Relaxed structures from a DFT study of a vacancy of Ge in SiGe (F-43m)

They can include metastable forms and reference structures, such as a clean host or a free molecule. Learned potentials proposed many of the starting structures, and made any amorphous part.

A periodic cell (Ge107Si108), relaxed in HSE06:
215
Lattice="-0.0001 0 -16.6403 16.6402 0 0.0001 0 -16.6402 0" pbc="T T T"
Ge 8.288 -13.92 -16.62
Ge 5.558 -11.102 -16.634
Ge 16.63 -5.539 -16.634
Ge 13.9 -2.721 -16.62
Si 12.525 -15.603 -15.602
Si 9.662 -1.038 -15.602
Si 1.401 -15.251 -15.251
Si 9.715 -12.543 -15.274
Si 15.255 -12.506 -15.251
Si 1.368 -9.7 -15.254
Si 6.959 -9.722 -15.256
Si 12.471 -9.72 -15.258
Si 4.179 -6.941 -15.254
Si 9.716 -6.921 -15.258
Si 15.229 -6.919 -15.256
Si 6.933 -4.135 -15.251
Si 12.473 -4.099 -15.274
Si 4.147 -1.39 -15.251
Si 6.855 -15.225 -15.224
Si 4.143 -12.46 -15.249
Si 1.405 -4.181 -15.249
Si 15.333 -1.417 -15.224
Ge 11.138 -14.073 -14.072
Ge 11.05 -2.568 -14.072
Ge 8.288 -16.621 -13.919
Ge 0.016 -13.865 -13.864
Ge 2.761 -11.074 -13.863
Ge 8.344 -11.127 -13.874
Ge 13.86 -11.118 -13.882
Ge 5.572 -8.328 -13.87
Ge 11.094 -8.321 -13.872
Ge 16.616 -8.314 -13.87
Ge 2.787 -5.567 -13.863
Ge 8.328 -5.524 -13.882
Ge 13.844 -5.515 -13.874
Ge 5.531 -2.776 -13.864
Ge 2.774 -0.001 -13.856
Ge 13.9 -0.02 -13.919
Ge 5.497 -13.84 -13.839
Ge 0.05 -2.801 -13.839
Si 12.472 -12.591 -12.59
Si 9.716 -4.051 -12.59
Si 9.715 -15.275 -12.542
Si 15.255 -15.252 -12.505
Si 4.143 -15.25 -12.459
Si 1.389 -12.472 -12.471
Si 6.935 -12.481 -12.48
Si 4.169 -9.701 -12.48
Si 9.715 -9.722 -12.49
Si 15.236 -9.715 -12.484
Si 1.379 -6.94 -12.48
Si 6.952 -6.926 -12.484
Si 12.473 -6.92 -12.49
Si 4.159 -4.169 -12.471
Si 15.253 -4.16 -12.48
Si 1.405 -1.391 -12.459
Si 6.933 -1.389 -12.505
Si 12.473 -1.367 -12.542
Ge 11.104 -11.154 -11.153
Ge 11.083 -5.487 -11.153
Ge 5.558 -16.635 -11.101
Ge 2.761 -13.864 -11.073
Ge 8.344 -13.875 -11.126
Ge 13.86 -13.883 -11.117
Ge 5.553 -11.092 -11.091
Ge 16.629 -11.092 -11.091
Ge 2.774 -8.321 -11.094
Ge 8.333 -8.324 -11.098
Ge 13.855 -8.317 -11.098
Ge 5.559 -5.549 -11.091
Ge 16.635 -5.55 -11.091
Ge 2.787 -2.777 -11.073
Ge 8.328 -2.759 -11.117
Ge 13.844 -2.766 -11.126
Ge 11.094 -0.001 -11.124
Ge 16.63 -0.006 -11.101
Si 1.368 -15.255 -9.699
Si 6.959 -15.257 -9.722
Si 12.471 -15.259 -9.719
Si 4.169 -12.481 -9.7
Si 9.715 -12.491 -9.721
Si 15.236 -12.485 -9.714
Si 1.386 -9.708 -9.707
Si 6.941 -9.705 -9.704
Si 12.473 -9.732 -9.731
Si 4.162 -6.933 -9.707
Si 9.715 -6.91 -9.731
Si 15.247 -6.937 -9.704
Si 1.379 -4.16 -9.7
Si 6.952 -4.156 -9.714
Si 12.473 -4.15 -9.721
Si 4.179 -1.386 -9.699
Si 9.716 -1.382 -9.719
Si 15.229 -1.385 -9.721
Ge 5.572 -13.871 -8.327
Ge 11.094 -13.873 -8.32
Ge 16.616 -13.871 -8.313
Ge 2.774 -11.095 -8.32
Ge 8.333 -11.099 -8.323
Ge 13.855 -11.099 -8.316
Ge -0.001 -8.321 -8.32
Ge 5.549 -8.321 -8.32
Ge 11.094 -8.321 -8.32
Ge 2.774 -5.546 -8.32
Ge 8.333 -5.543 -8.316
Ge 13.855 -5.543 -8.323
Ge 5.572 -2.771 -8.313
Ge 11.094 -2.768 -8.32
Ge 16.616 -2.771 -8.327
Ge 2.774 -0.001 -8.32
Ge 8.336 -0.001 -8.32
Ge 13.852 -0.001 -8.32
Si 4.179 -15.255 -6.94
Si 9.716 -15.259 -6.92
Si 15.229 -15.257 -6.918
Si 1.379 -12.481 -6.939
Si 6.952 -12.485 -6.925
Si 12.473 -12.491 -6.919
Si 4.162 -9.708 -6.932
Si 9.715 -9.732 -6.909
Si 15.247 -9.705 -6.936
Si 1.386 -6.933 -6.932
Si 6.941 -6.937 -6.936
Si 12.473 -6.91 -6.909
Si 4.169 -4.16 -6.939
Si 9.715 -4.15 -6.919
Si 15.236 -4.156 -6.925
Si 1.368 -1.386 -6.941
Si 6.959 -1.385 -6.918
Si 12.471 -1.382 -6.92
Ge 2.787 -13.864 -5.566
Ge 2.761 -2.777 -5.566
Ge 16.63 -16.635 -5.538
Ge 8.328 -13.883 -5.523
Ge 13.844 -13.875 -5.514
Ge 11.083 -11.154 -5.486
Ge 5.559 -11.092 -5.548
Ge 16.635 -11.092 -5.549
Ge 2.774 -8.321 -5.545
Ge 8.333 -8.317 -5.542
Ge 13.855 -8.324 -5.542
Ge 5.553 -5.55 -5.549
Ge 11.104 -5.487 -5.486
Ge 16.629 -5.549 -5.548
Ge 8.344 -2.766 -5.514
Ge 13.86 -2.759 -5.523
Ge 5.558 -0.006 -5.538
Ge 11.094 0 -5.515
Si 1.405 -15.25 -4.18
Si 4.159 -12.472 -4.168
Si 15.253 -12.481 -4.159
Si 1.379 -9.701 -4.159
Si 6.952 -9.715 -4.155
Si 4.169 -6.94 -4.159
Si 15.236 -6.926 -4.155
Si 1.389 -4.169 -4.168
Si 6.935 -4.16 -4.159
Si 4.143 -1.391 -4.18
Si 6.933 -15.252 -4.134
Si 12.473 -15.275 -4.098
Si 12.473 -9.722 -4.149
Si 9.715 -6.92 -4.149
Si 9.715 -1.367 -4.098
Si 15.255 -1.389 -4.134
Si 9.716 -12.591 -4.049
Si 12.472 -4.051 -4.05
Ge 5.531 -13.865 -2.775
Ge 0.05 -13.84 -2.8
Ge 2.787 -11.074 -2.777
Ge 8.328 -11.118 -2.758
Ge 13.844 -11.127 -2.765
Ge 5.572 -8.314 -2.77
Ge 11.094 -8.321 -2.767
Ge 16.616 -8.328 -2.77
Ge 2.761 -5.567 -2.777
Ge 8.344 -5.515 -2.765
Ge 13.86 -5.524 -2.757
Ge 0.016 -2.776 -2.775
Ge 5.497 -2.801 -2.8
Ge 2.774 -0.001 -2.783
Ge 13.9 -16.621 -2.72
Ge 8.288 -0.02 -2.72
Ge 11.05 -14.073 -2.567
Ge 11.138 -2.568 -2.567
Si 4.147 -15.251 -1.389
Si 15.333 -15.225 -1.415
Si 1.405 -12.46 -1.39
Si 6.933 -12.506 -1.388
Si 12.473 -12.543 -1.366
Si 4.179 -9.7 -1.385
Si 9.716 -9.72 -1.381
Si 15.229 -9.723 -1.383
Si 1.368 -6.941 -1.385
Si 6.959 -6.919 -1.383
Si 12.471 -6.921 -1.381
Si 4.143 -4.181 -1.39
Si 9.715 -4.099 -1.366
Si 15.255 -4.135 -1.388
Si 1.401 -1.39 -1.389
Si 6.855 -1.416 -1.415
Si 9.662 -15.603 -1.037
Si 12.526 -1.038 -1.037
Ge 2.774 -13.857 0
Ge 13.9 -13.92 -0.019
Ge 11.094 -11.125 0
Ge 16.63 -11.102 -0.005
Ge 2.774 -8.321 0
Ge 8.336 -8.321 0
Ge 13.852 -8.321 0.001
Ge 5.558 -5.539 -0.005
Ge 11.094 -5.516 0.001
Ge 2.774 -2.784 0
Ge 8.288 -2.721 -0.019
Ge 0.026 -0.001 0
Ge 5.522 -0.001 0

A periodic cell (Ge107Si108, charge -3, net moment 1 μB), relaxed in HSE06:
215
Lattice="-0.0001 0 -16.6403 16.6402 0 0.0001 0 -16.6402 0" pbc="T T T"
Si 1.376 -15.277 -15.278
Si 6.962 -15.273 -15.274
Si 12.474 -15.342 -15.342
Si 4.172 -12.496 -15.267
Si 9.726 -12.509 -15.273
Si 15.249 -12.503 -15.273
Si 1.391 -9.715 -15.264
Si 6.949 -9.718 -15.267
Si 12.489 -9.713 -15.267
Si 4.169 -6.937 -15.264
Si 9.73 -6.923 -15.278
Si 15.258 -6.926 -15.262
Si 1.379 -4.165 -15.262
Si 6.958 -4.155 -15.274
Si 12.562 -4.115 -15.322
Si 15.207 -1.469 -15.322
Si 4.166 -1.395 -15.267
Si 9.8 -1.379 -15.346
Ge 0.005 -13.88 -13.881
Ge 5.567 -13.885 -13.885
Ge 11.126 -13.915 -13.916
Ge 2.783 -11.105 -13.879
Ge 8.338 -11.113 -13.885
Ge 13.876 -11.105 -13.881
Ge 0.003 -8.323 -13.88
Ge 5.558 -8.329 -13.879
Ge 11.102 -8.321 -13.88
Ge 8.334 -5.551 -13.881
Ge 2.776 -5.55 -13.88
Ge 13.856 -5.541 -13.888
Ge 5.559 -2.782 -13.882
Ge 11.124 -2.797 -13.913
Ge 16.634 -2.762 -13.888
Ge 2.774 -0.008 -13.881
Ge 8.371 -0.033 -13.918
Ge 13.89 -0.03 -13.912
Si 4.172 -15.267 -12.496
Si 9.727 -15.273 -12.509
Si 15.249 -15.273 -12.504
Si 1.392 -12.493 -12.493
Si 6.947 -12.494 -12.494
Si 12.489 -12.507 -12.507
Si 4.169 -9.715 -12.491
Si 9.72 -9.718 -12.496
Si 15.258 -9.713 -12.489
Si 1.391 -6.937 -12.488
Si 6.946 -6.938 -12.493
Si 12.494 -6.937 -12.491
Si 4.166 -4.165 -12.49
Si 9.726 -4.155 -12.504
Si 15.26 -4.166 -12.5
Si 1.39 -1.4 -12.491
Si 6.961 -1.395 -12.508
Si 12.491 -1.397 -12.511
Ge 2.783 -13.879 -11.105
Ge 8.338 -13.885 -11.113
Ge 13.876 -13.881 -11.105
Ge 0.006 -11.102 -11.102
Ge 5.558 -11.105 -11.105
Ge 11.106 -11.111 -11.111
Ge 2.779 -8.326 -11.102
Ge 8.332 -8.33 -11.105
Ge 13.871 -8.325 -11.098
Ge 5.555 -5.553 -11.103
Ge 0 -5.547 -11.101
Ge 11.103 -5.549 -11.106
Ge 2.778 -2.777 -11.099
Ge 8.334 -2.782 -11.105
Ge 13.873 -2.779 -11.109
Ge 0.002 -0.009 -11.106
Ge 5.565 -0.013 -11.112
Ge 11.109 -0.016 -11.11
Si 1.391 -15.263 -9.715
Si 6.949 -15.267 -9.719
Si 12.489 -15.267 -9.713
Si 4.169 -12.49 -9.715
Si 9.72 -12.496 -9.719
Si 15.258 -12.489 -9.713
Si 1.391 -9.712 -9.712
Si 6.944 -9.715 -9.715
Si 12.487 -9.716 -9.716
Si 4.165 -6.938 -9.712
Si 9.717 -6.938 -9.716
Si 15.255 -6.932 -9.707
Si 1.386 -4.161 -9.707
Si 6.942 -4.165 -9.713
Si 12.486 -4.161 -9.712
Si 4.169 -1.394 -9.716
Si 9.72 -1.395 -9.713
Si 15.255 -1.393 -9.711
Ge 0.003 -13.88 -8.323
Ge 5.558 -13.879 -8.33
Ge 11.102 -13.88 -8.321
Ge 2.779 -11.102 -8.326
Ge 8.332 -11.105 -8.33
Ge 13.871 -11.098 -8.325
Ge 0.003 -8.322 -8.322
Ge 5.555 -8.326 -8.326
Ge 11.105 -8.322 -8.322
Ge 2.775 -5.55 -8.322
Ge 8.333 -5.55 -8.323
Ge 13.871 -5.542 -8.312
Ge 5.551 -2.778 -8.325
Ge 11.105 -2.776 -8.314
Ge 16.636 -2.777 -8.312
Ge 2.775 -0.012 -8.321
Ge 8.333 -0.008 -8.321
Ge 13.869 -0.012 -8.314
Si 4.169 -15.264 -6.938
Si 9.731 -15.277 -6.923
Si 15.258 -15.262 -6.926
Si 1.391 -12.488 -6.937
Si 6.946 -12.493 -6.939
Si 12.494 -12.491 -6.937
Si 4.165 -9.712 -6.938
Si 9.717 -9.716 -6.938
Si 15.255 -9.707 -6.933
Si 1.384 -6.931 -6.931
Si 6.941 -6.937 -6.937
Si 12.476 -6.921 -6.922
Si 4.16 -4.161 -6.933
Si 9.715 -4.165 -6.927
Si 15.236 -4.142 -6.908
Si 1.373 -1.383 -6.92
Si 6.944 -1.401 -6.937
Si 12.484 -1.391 -6.91
Ge 8.334 -13.881 -5.551
Ge 5.555 -11.103 -5.553
Ge 8.333 -8.323 -5.55
Ge 2.776 -13.88 -5.55
Ge 13.856 -13.888 -5.541
Ge 0 -11.1 -5.547
Ge 11.103 -11.106 -5.549
Ge 2.775 -8.322 -5.55
Ge 13.871 -8.312 -5.543
Ge 5.554 -5.547 -5.547
Ge 11.119 -5.513 -5.513
Ge 16.635 -5.541 -5.541
Ge 2.765 -2.777 -5.542
Ge 8.342 -2.762 -5.541
Ge 13.857 -2.764 -5.49
Ge 5.56 -0.009 -5.549
Ge 11.103 -0.01 -5.506
Ge 16.603 -0.026 -5.51
Si 1.379 -15.262 -4.165
Si 6.958 -15.274 -4.155
Si 4.166 -12.49 -4.165
Si 9.726 -12.504 -4.155
Si 15.26 -12.5 -4.167
Si 1.386 -9.707 -4.161
Si 6.942 -9.713 -4.165
Si 12.486 -9.711 -4.161
Si 4.16 -6.932 -4.161
Si 9.715 -6.927 -4.165
Si 6.954 -4.167 -4.167
Si 4.165 -1.393 -4.161
Si 12.562 -15.321 -4.115
Si 15.236 -6.908 -4.143
Si 1.36 -4.142 -4.142
Si 12.408 -4.067 -4.067
Si 9.777 -1.471 -4.114
Si 15.156 -1.316 -4.063
Ge 5.559 -13.881 -2.783
Ge 11.124 -13.912 -2.797
Ge 16.634 -13.888 -2.762
Ge 2.778 -11.098 -2.778
Ge 8.334 -11.105 -2.783
Ge 13.873 -11.109 -2.779
Ge 5.551 -8.325 -2.778
Ge 11.105 -8.314 -2.776
Ge 16.636 -8.312 -2.777
Ge 2.765 -5.542 -2.777
Ge 8.342 -5.541 -2.762
Ge 13.857 -5.49 -2.764
Ge 5.562 -2.779 -2.779
Ge 16.582 -2.763 -2.763
Ge 2.767 -0.012 -2.775
Ge 8.368 -0.032 -2.797
Ge 11.288 -2.521 -2.521
Ge 13.609 -0.189 -2.517
Si 15.207 -15.322 -1.469
Si 9.777 -4.114 -1.471
Si 4.166 -15.267 -1.395
Si 9.8 -15.345 -1.379
Si 1.39 -12.491 -1.4
Si 6.961 -12.508 -1.395
Si 12.491 -12.511 -1.397
Si 4.169 -9.716 -1.394
Si 9.72 -9.713 -1.395
Si 15.255 -9.711 -1.393
Si 1.373 -6.92 -1.383
Si 6.944 -6.937 -1.401
Si 12.484 -6.91 -1.391
Si 4.165 -4.161 -1.393
Si 1.363 -1.39 -1.391
Si 6.965 -1.397 -1.397
Si 15.156 -4.064 -1.316
Ge 13.609 -2.517 -0.19
Si 11.23 -0.13 -0.131
Ge 2.775 -13.88 -0.009
Ge 8.371 -13.917 -0.033
Ge 13.89 -13.912 -0.03
Ge 0.003 -11.106 -0.009
Ge 5.565 -11.112 -0.013
Ge 11.109 -11.109 -0.016
Ge 2.775 -8.321 -0.012
Ge 8.333 -8.321 -0.009
Ge 13.869 -8.314 -0.012
Ge 5.56 -5.548 -0.009
Ge 11.103 -5.506 -0.01
Ge 16.603 -5.51 -0.026
Ge 2.767 -2.775 -0.012
Ge 8.368 -2.796 -0.032
Ge 5.563 -0.016 -0.016
Ge 16.599 -0.01 -0.01

A periodic cell (Ge107Si108, charge -1, net moment 1 μB), relaxed in HSE06:
215
Lattice="-0.0001 0 -16.6403 16.6402 0 0.0001 0 -16.6402 0" pbc="T T T"
Ge 5.553 -5.543 -16.635
Ge 11.096 -5.517 -16.631
Ge 16.62 -5.528 -16.632
Ge 2.777 -2.779 -16.638
Ge 8.321 -2.719 -16.599
Ge 13.859 -2.702 -16.607
Si 12.467 -15.671 -15.671
Si 9.795 -1.169 -15.471
Si 1.396 -15.255 -15.255
Si 4.159 -12.475 -15.254
Si 9.71 -12.548 -15.293
Si 15.229 -12.523 -15.269
Si 1.367 -9.717 -15.258
Si 6.955 -9.726 -15.259
Si 12.47 -9.722 -15.263
Si 4.17 -6.948 -15.254
Si 9.713 -6.923 -15.254
Si 15.237 -6.928 -15.252
Si 4.159 -1.389 -15.252
Si 6.923 -15.25 -15.25
Si 1.405 -4.178 -15.248
Si 6.933 -4.144 -15.248
Si 12.473 -4.117 -15.243
Si 15.32 -1.42 -15.22
Ge 11.121 -14.104 -14.103
Ge 11.035 -2.679 -13.962
Ge 5.538 -13.868 -13.867
Ge 16.637 -13.876 -13.875
Ge 2.765 -11.093 -13.871
Ge 8.347 -11.132 -13.884
Ge 13.852 -11.128 -13.887
Ge 5.564 -8.336 -13.87
Ge 11.094 -8.325 -13.873
Ge 16.621 -8.328 -13.87
Ge 2.782 -5.57 -13.861
Ge 8.321 -5.537 -13.869
Ge 13.853 -5.531 -13.868
Ge 5.533 -2.782 -13.858
Ge 2.777 -0.003 -13.862
Ge 8.321 -0.041 -13.921
Ge 13.859 -0.033 -13.939
Ge 0.047 -2.801 -13.84
Si 12.457 -12.612 -12.611
Si 4.159 -15.255 -12.475
Si 9.71 -15.294 -12.547
Si 15.229 -15.27 -12.523
Si 1.38 -12.485 -12.484
Si 6.94 -12.49 -12.489
Si 4.163 -9.712 -12.484
Si 9.712 -9.727 -12.495
Si 15.233 -9.727 -12.489
Si 1.377 -6.946 -12.479
Si 6.943 -6.937 -12.482
Si 12.475 -6.93 -12.483
Si 4.155 -4.171 -12.47
Si 15.256 -4.165 -12.476
Si 9.713 -4.119 -12.522
Si 1.405 -1.392 -12.462
Si 6.933 -1.393 -12.496
Si 12.473 -1.397 -12.523
Ge 11.103 -11.164 -11.164
Ge 2.765 -13.871 -11.093
Ge 8.347 -13.885 -11.132
Ge 13.852 -13.888 -11.127
Ge 5.553 -11.1 -11.1
Ge 16.631 -11.099 -11.098
Ge 2.774 -8.326 -11.095
Ge 8.33 -8.331 -11.098
Ge 13.858 -8.327 -11.098
Ge 5.555 -5.552 -11.088
Ge 16.636 -5.554 -11.087
Ge 11.085 -5.526 -11.114
Ge 2.782 -2.779 -11.071
Ge 8.321 -2.771 -11.103
Ge 13.853 -2.772 -11.109
Ge 5.553 -0.005 -11.097
Ge 11.096 -0.01 -11.124
Ge 16.619 -0.008 -11.113
Si 1.367 -15.258 -9.716
Si 6.955 -15.26 -9.725
Si 12.471 -15.264 -9.722
Si 4.163 -12.485 -9.711
Si 9.712 -12.495 -9.726
Si 15.233 -12.49 -9.726
Si 1.383 -9.711 -9.711
Si 6.936 -9.71 -9.709
Si 12.47 -9.737 -9.737
Si 4.159 -6.935 -9.705
Si 9.71 -6.927 -9.713
Si 15.244 -6.939 -9.702
Si 1.377 -4.161 -9.695
Si 6.943 -4.158 -9.703
Si 12.475 -4.157 -9.71
Si 4.17 -1.387 -9.692
Si 9.713 -1.386 -9.717
Si 15.237 -1.389 -9.713
Ge 5.564 -13.871 -8.336
Ge 11.094 -13.873 -8.324
Ge 16.621 -13.871 -8.327
Ge 2.774 -11.096 -8.325
Ge 8.33 -11.098 -8.33
Ge 13.858 -11.099 -8.326
Ge -0.001 -8.321 -8.32
Ge 5.549 -8.32 -8.32
Ge 11.095 -8.32 -8.32
Ge 2.774 -5.545 -8.315
Ge 8.33 -5.543 -8.31
Ge 13.858 -5.542 -8.314
Ge 5.564 -2.77 -8.304
Ge 11.094 -2.768 -8.316
Ge 16.621 -2.77 -8.313
Ge 2.761 0 -8.32
Ge 8.334 0 -8.32
Ge 13.855 0 -8.32
Si 4.17 -15.254 -6.948
Si 9.713 -15.255 -6.923
Si 15.237 -15.253 -6.927
Si 1.377 -12.48 -6.945
Si 6.943 -12.483 -6.937
Si 12.475 -12.484 -6.929
Si 4.159 -9.706 -6.934
Si 9.71 -9.714 -6.927
Si 15.244 -9.702 -6.938
Si 1.383 -6.93 -6.929
Si 6.936 -6.931 -6.931
Si 12.47 -6.904 -6.903
Si 4.163 -4.156 -6.928
Si 15.233 -4.151 -6.914
Si 9.712 -4.146 -6.913
Si 1.367 -1.383 -6.924
Si 6.955 -1.381 -6.915
Si 12.471 -1.377 -6.918
Ge 2.782 -13.862 -5.569
Ge 5.555 -11.089 -5.552
Ge 16.636 -11.087 -5.553
Ge 5.553 -16.636 -5.543
Ge 11.096 -16.631 -5.516
Ge 16.62 -16.633 -5.527
Ge 8.321 -13.87 -5.537
Ge 13.853 -13.869 -5.531
Ge 11.085 -11.115 -5.526
Ge 2.774 -8.315 -5.545
Ge 8.33 -8.31 -5.542
Ge 13.858 -8.314 -5.541
Ge 5.553 -5.541 -5.54
Ge 11.103 -5.477 -5.476
Ge 16.631 -5.542 -5.542
Ge 2.766 -2.77 -5.547
Ge 8.347 -2.756 -5.508
Ge 13.852 -2.753 -5.513
Si 1.405 -15.249 -4.178
Si 4.155 -12.47 -4.17
Si 15.256 -12.476 -4.164
Si 1.377 -9.695 -4.161
Si 6.943 -9.704 -4.158
Si 12.475 -9.711 -4.156
Si 4.163 -6.929 -4.155
Si 15.233 -6.914 -4.151
Si 1.38 -4.156 -4.156
Si 6.94 -4.151 -4.151
Si 4.16 -1.386 -4.165
Si 6.933 -15.248 -4.144
Si 12.474 -15.244 -4.116
Si 9.713 -12.522 -4.118
Si 9.712 -6.914 -4.145
Si 15.229 -1.371 -4.117
Si 9.71 -1.347 -4.092
Si 12.457 -4.029 -4.029
Ge 2.777 -16.638 -2.778
Ge 5.534 -13.859 -2.781
Ge 0.047 -13.84 -2.8
Ge 2.782 -11.072 -2.779
Ge 8.321 -11.104 -2.771
Ge 13.853 -11.11 -2.771
Ge 5.564 -8.305 -2.769
Ge 11.094 -8.316 -2.767
Ge 16.621 -8.314 -2.769
Ge 2.766 -5.548 -2.769
Ge 8.347 -5.508 -2.756
Ge 13.852 -5.513 -2.752
Ge 5.538 -2.773 -2.773
Ge 16.637 -2.765 -2.765
Ge 8.321 -16.6 -2.719
Ge 13.859 -16.608 -2.701
Ge 11.035 -13.962 -2.678
Ge 11.121 -2.538 -2.537
Si 4.159 -15.252 -1.388
Si 15.32 -15.221 -1.419
Si 1.405 -12.463 -1.392
Si 6.933 -12.497 -1.392
Si 12.474 -12.524 -1.397
Si 4.17 -9.693 -1.386
Si 9.713 -9.718 -1.386
Si 15.237 -9.713 -1.388
Si 1.367 -6.925 -1.382
Si 6.955 -6.915 -1.38
Si 12.471 -6.919 -1.377
Si 4.16 -4.165 -1.386
Si 15.229 -4.118 -1.371
Si 1.396 -1.386 -1.385
Si 6.923 -1.391 -1.39
Si 9.71 -4.093 -1.346
Si 9.795 -15.471 -1.169
Si 12.468 -0.97 -0.97
Ge 2.777 -13.862 -0.002
Ge 8.321 -13.921 -0.04
Ge 13.859 -13.94 -0.033
Ge 5.553 -11.097 -0.004
Ge 11.096 -11.124 -0.009
Ge 16.62 -11.113 -0.008
Ge 2.761 -8.321 0
Ge 8.334 -8.321 0
Ge 13.855 -8.321 0
Ge 0.012 0 0
Ge 5.542 0 0
